Relaxed structures from a DFT study of gaseous Ta(NtBu)(OH)3; name: (tert-butylimido)trihydroxotantalum

They can include metastable forms and fragments. An ion may have rearranged or come apart. Learned potentials proposed many of the starting structures.

The neutral form of Ta(NtBu)(OH)3 (4 C, 12 H, 1 N, 3 O and 1 Ta atoms, singlet), relaxed in ωB97X-D3(BJ):
21
pbc="F F F"
Ta -2.018 -0.76 0.77
C 1.107 1.665 0.34
C 0.805 0.305 -0.306
C 1.893 -0.712 0.071
C 0.727 0.451 -1.833
N -0.465 -0.172 0.182
H 1.147 1.567 1.436
H 2.074 2.062 -0.01
H 0.32 2.392 0.085
H 1.67 -1.693 -0.376
H 1.941 -0.832 1.165
H 2.883 -0.383 -0.287
H -0.064 1.167 -2.107
H 0.492 -0.519 -2.298
H 1.682 0.814 -2.245
O -1.768 -2.444 1.662
H -0.966 -2.949 1.811
O -3.216 -0.991 -0.715
H -3.074 -0.834 -1.651
O -2.76 0.514 2.002
H -2.409 1.354 2.306

The cation of Ta(NtBu)(OH)3 (4 C, 12 H, 1 N, 3 O and 1 Ta atoms, charge +1, doublet), relaxed in ωB97X-D3(BJ):
21
pbc="F F F"
Ta 2.167 -0.149 -0.608
C -1.17 1.31 1.226
C -1.001 0.138 0.246
C -1.951 0.239 -0.954
C -1.222 -1.215 0.998
N 0.343 0.051 -0.182
H -0.969 2.267 0.72
H -2.204 1.331 1.6
H -0.488 1.209 2.083
H -2.995 0.243 -0.606
H -1.814 -0.613 -1.636
H -1.773 1.172 -1.51
H -0.54 -1.308 1.855
H -2.259 -1.213 1.365
H -1.089 -2.071 0.321
O 2.976 1.487 -0.362
H 3.474 2.305 -0.294
O 2.797 -1.506 0.465
H 3.305 -2.186 0.915
O 2.375 -0.639 -2.384
H 2.038 -0.853 -3.258

The anion of Ta(NtBu)(OH)3 (4 C, 12 H, 1 N, 3 O and 1 Ta atoms, charge -1, doublet), relaxed in ωB97X-D3(BJ):
21
pbc="F F F"
Ta 2.172 -0.088 -0.451
C -1.17 1.385 0.845
C -0.999 0.089 0.031
C -1.917 0.144 -1.206
C -1.399 -1.114 0.905
N 0.362 -0.052 -0.383
H -0.872 2.252 0.233
H -2.213 1.528 1.182
H -0.509 1.36 1.727
H -2.982 0.245 -0.926
H -1.792 -0.775 -1.802
H -1.635 1 -1.841
H -0.739 -1.168 1.786
H -2.449 -1.047 1.247
H -1.271 -2.048 0.333
O 3.321 1.083 0.708
H 3.831 0.537 1.323
O 2.907 -1.475 0.857
H 2.546 -2.353 0.713
O 2.753 0.24 -2.31
H 2.054 0.257 -2.97
